Relaxed structures: Im-3m Li(100) on Pnma SrNbO3(010)

5 cells of Li(100) on 2 of SrNbO3(010), with [012] along [10-1]; the film is strained by +3.5% and +3.3% in the plane and −4.5% along its normal. The learned potential PET-MAD placed the film on the substrate, for up to three pairs of terminations. DFT then relaxed up to 6 Å on each side of the interface, with the rest of the substrate held and the rest of the film rigid, and the same atoms of each slab alone.

The interface (Li35Nb12O36Sr12), relaxed in r2SCAN+rVV10:
95
Lattice="5.6759 5.6838 0 -5.6759 5.6838 0 0 0 34.56" pbc="T T F"
O 0.062 0.276 6.826
O 0.062 5.96 6.826
O -2.753 8.238 6.826
O 2.923 8.238 6.826
Sr -0.153 2.749 6.987
Sr -2.979 5.773 6.985
Sr 2.696 5.773 6.985
Sr -0.152 8.432 6.987
O 1.268 4.12 8.66
O -1.572 4.405 8.664
O 4.104 4.405 8.664
O 1.268 9.804 8.66
Nb 2.821 2.851 8.811
Nb -0.016 5.675 8.811
Nb 5.66 5.675 8.811
Nb 2.821 8.535 8.811
O -1.285 1.563 9.011
O -4.126 6.964 9.002
O 1.55 6.964 9.002
O -1.285 7.247 9.011
O -2.87 3.05 10.83
O 2.805 3.05 10.83
O -0.026 5.47 10.83
O -0.026 11.153 10.83
Sr 0.081 2.835 10.887
Sr -2.758 5.69 10.884
Sr 2.918 5.69 10.884
Sr 0.081 8.519 10.887
O -1.307 1.535 12.68
O -4.137 6.991 12.681
O 1.529 6.987 12.742
O -1.298 7.213 12.686
Nb 0.003 0.005 12.851
Nb -0.007 5.682 12.888
Nb -2.825 8.521 12.858
Nb 2.843 8.518 12.88
O 1.311 4.152 13
O -1.527 4.366 12.974
O 4.152 4.374 12.969
O 1.312 9.835 12.989
O 0.022 0.217 14.816
Sr -0.051 2.86 14.784
Sr -2.911 5.629 14.777
Sr 2.736 5.662 14.784
O -2.777 8.317 14.832
Sr -0.041 8.527 14.816
O -0.035 5.843 14.909
O 2.896 8.366 14.881
O 4.103 4.472 16.641
O 1.31 4.03 16.741
O 1.269 9.798 16.733
Nb -0.022 0.064 16.82
Nb -2.692 8.403 16.841
O -3.983 6.866 16.924
Nb -2.793 2.848 16.953
O -1.628 4.536 17.013
Nb 0.083 5.663 16.989
O -1.075 1.75 17.071
O 1.807 6.773 17.07
O -0.977 7.458 17.169
Li 0.458 2.736 17.894
Li 2.781 5.154 17.864
Li -3.166 5.414 17.884
Li 0.137 9.075 18.119
Li -1.389 1.452 19.035
Li 1.619 7.012 19.005
Li -1.269 7.252 19.103
Li -1.328 4.372 19.265
Li 1.985 3.473 19.947
Li -4.562 6.197 19.871
Li 4.487 4.565 20.624
Li 2.101 9.133 20.69
Li 0.517 5.653 20.967
Li -0.384 2.393 21.371
Li -2.469 6.814 21.397
Li 1.948 3.415 22.801
Li -1.457 4.552 22.801
Li -4.863 5.689 22.801
Li 3.083 6.826 22.801
Li -0.322 7.963 22.801
Li -0.321 2.28 24.417
Li 4.219 4.553 24.417
Li 0.814 5.69 24.417
Li -2.592 6.827 24.417
Li 1.949 9.1 24.417
Li 1.952 3.421 25.996
Li -1.453 4.558 25.996
Li -4.859 5.695 25.996
Li 3.088 6.831 25.996
Li -0.318 7.968 25.996
Li -0.317 2.283 27.753
Li 4.224 4.557 27.753
Li 0.818 5.693 27.753
Li -2.587 6.83 27.753
Li 1.953 9.104 27.753

The strained slab of Im-3m Li(100) alone (Li35), relaxed in r2SCAN+rVV10:
35
Lattice="5.6759 5.6838 0 -5.6759 5.6838 0 0 0 23.04" pbc="T T F"
Li -0.063 2.244 6.566
Li 4.478 4.517 6.566
Li 1.072 5.654 6.566
Li -2.333 6.791 6.566
Li 2.207 9.064 6.566
Li 2.206 3.381 8.324
Li -1.2 4.518 8.324
Li -4.605 5.654 8.324
Li 3.341 6.791 8.324
Li -0.065 7.928 8.324
Li -0.067 2.24 9.903
Li 4.474 4.514 9.903
Li 1.068 5.651 9.903
Li -2.337 6.788 9.903
Li 2.204 9.061 9.903
Li 2.203 3.376 11.522
Li -1.203 4.512 11.522
Li -4.609 5.649 11.522
Li 3.338 6.786 11.522
Li -0.068 7.923 11.522
Li -0.067 2.24 13.138
Li 4.474 4.514 13.138
Li 1.068 5.65 13.138
Li -2.337 6.787 13.138
Li 2.203 9.061 13.138
Li 2.207 3.381 14.717
Li -1.199 4.518 14.717
Li -4.604 5.655 14.717
Li 3.342 6.792 14.717
Li -0.064 7.928 14.717
Li -0.063 2.243 16.474
Li 4.478 4.517 16.474
Li 1.073 5.654 16.474
Li -2.333 6.79 16.474
Li 2.208 9.064 16.474

The interface (Li35Nb12O36Sr12), relaxed in r2SCAN+rVV10:
95
Lattice="5.6759 5.6838 0 -5.6759 5.6838 0 0 0 35.84" pbc="T T F"
O 1.391 1.431 6.922
O -1.445 7.109 6.925
O 1.391 7.114 6.922
O 4.231 7.109 6.925
Nb 2.81 2.835 6.996
O -1.442 4.267 7.028
O 1.398 4.272 7.03
O 4.234 4.267 7.028
Nb -0.028 5.708 6.996
Nb 5.648 5.708 6.996
Nb 2.81 8.518 6.996
O 1.398 9.956 7.03
Sr -0.04 2.855 8.816
Sr -2.879 5.68 8.817
Sr 2.797 5.68 8.817
Sr -0.04 8.539 8.816
O -0.002 0.112 8.935
O -0.002 5.796 8.935
O -2.841 8.41 8.933
O 2.835 8.41 8.933
O 1.26 4.108 10.841
O -1.578 4.42 10.838
O 4.098 4.42 10.838
O 1.26 9.792 10.841
Nb -2.839 2.849 10.941
Nb 2.837 2.849 10.941
Nb -0.002 5.68 10.942
Nb -0.002 11.364 10.942
O -1.272 1.574 11.059
O -4.109 6.955 11.058
O 1.567 6.955 11.058
O -1.272 7.258 11.059
Sr 0.046 2.841 12.902
Sr -2.799 5.686 12.901
Sr 2.889 5.698 12.901
Sr 0.045 8.512 12.888
O -2.869 3.011 12.979
O 2.869 3.035 12.976
O -0.016 5.536 12.975
O 0.003 11.159 12.981
O -1.386 1.428 14.769
O -4.222 7.095 14.757
O 1.437 7.087 14.848
O -1.401 7.128 14.852
Nb -2.822 2.836 14.973
Nb 2.849 2.856 14.965
Nb -5.652 5.684 14.973
Nb 0.003 5.679 14.965
O -1.431 4.272 15.062
O 1.413 4.261 15.054
O 1.427 9.93 15.141
O 4.262 4.285 15.15
Sr 0.001 2.827 16.757
Sr 2.843 5.706 16.811
Sr -2.839 5.753 16.801
Sr 0.017 8.443 16.778
O 0.079 0.302 16.929
O 2.932 8.248 16.937
O -2.926 8.351 16.943
O -0.038 5.825 16.951
Li 2.774 2.962 18.776
Li -0.185 5.668 18.792
Li -5.48 5.846 18.771
Li 2.943 8.283 18.789
Li 0.15 8.83 20.125
Li 0.029 3.044 20.544
Li -3.128 4.544 20.675
Li 4.001 5.197 20.715
Li 1.342 6.347 20.93
Li -2.055 7.219 20.95
Li -4.77 6.3 22.239
Li 3.418 7.717 22.324
Li 2.264 3.842 22.436
Li -0.91 5.165 22.52
Li 0.033 8.628 22.723
Li 0.02 2.916 24.126
Li -3.385 4.053 24.126
Li 4.561 5.189 24.126
Li 1.155 6.326 24.126
Li -2.25 7.463 24.126
Li 2.291 4.054 25.742
Li -1.114 5.191 25.742
Li -4.52 6.327 25.742
Li 3.427 7.464 25.742
Li 0.021 8.601 25.742
Li 0.025 2.922 27.321
Li -3.381 4.058 27.321
Li 4.565 5.195 27.321
Li 1.16 6.332 27.321
Li -2.246 7.469 27.321
Li 2.296 4.057 29.078
Li -1.11 5.194 29.078
Li -4.515 6.331 29.078
Li 3.431 7.468 29.078
Li 0.026 8.604 29.078
